Relaxed surfaces of BaMg2O3 (Immm)

Miller indices refer to the conventional cell with roughly a = 3.6 Å, b = 4.2 Å, c = 10.6 Å. A slab's termination, or an adsorbate's site, needn't be the most stable one. Unless it was free, the lattice is the bulk crystal's, which may come from another functional.

A (011) slab with F added as an adsorbate (Ba4FMg8O12, net moment 1 μB), relaxed in r2SCAN with the first 13 atoms held:
25
Lattice="5.9637 0 0 -2.165 6.8526 0 0 0 23.5665" pbc="T T F"
Ba 3.629 6.779 6.867
O 3.232 0.93 7.479
O 2.132 4.519 7.586
Mg 2.067 2.534 7.922
Mg 0.829 5.908 8.063
O 0.246 1.779 8.514
O -1.002 5.525 8.6
Mg 4.356 1.408 9.282
Mg 3.265 4.768 9.333
O 2.928 2.777 9.735
O 1.863 6.277 9.745
Ba 0.367 3.85 10.482
Ba 1.473 0.499 10.585
O 4.862 1.597 11.289
O 3.752 4.904 11.365
Mg 3.369 2.926 11.745
Mg 2.378 6.478 11.749
O 0.674 5.767 12.38
O 1.568 2.603 12.52
Mg -0.188 1.868 13.06
O 4.525 3.548 13.322
Mg -0.966 5.531 13.4
O 3.498 6.791 13.426
Ba 2.016 4.637 14.293
F -0.222 5.318 15.165

A (011) slab with F added as an adsorbate (Ba4FMg8O12, net moment 1 μB), relaxed in r2SCAN with the first 13 atoms held:
25
Lattice="5.9637 0 0 -2.165 6.8526 0 0 0 23.5665" pbc="T T F"
Ba 3.629 6.779 6.867
O 3.232 0.93 7.479
O 2.132 4.519 7.586
Mg 2.067 2.534 7.922
Mg 0.829 5.908 8.063
O 0.246 1.779 8.514
O -1.002 5.525 8.6
Mg 4.356 1.408 9.282
Mg 3.265 4.768 9.333
O 2.928 2.777 9.735
O 1.863 6.277 9.745
Ba 0.367 3.85 10.482
Ba 1.473 0.499 10.585
O 5.143 1.674 11.272
O 3.843 4.929 11.34
Mg 3.45 2.893 11.849
Mg 2.348 6.492 11.807
F 3.082 1.001 12.515
O 0.833 5.295 12.634
O 1.464 2.918 12.771
Mg -1.1 5.243 13.017
Mg -0.303 1.865 13.211
O 3.609 6.709 13.528
O 4.451 3.422 13.699
Ba 2.27 4.551 14.502
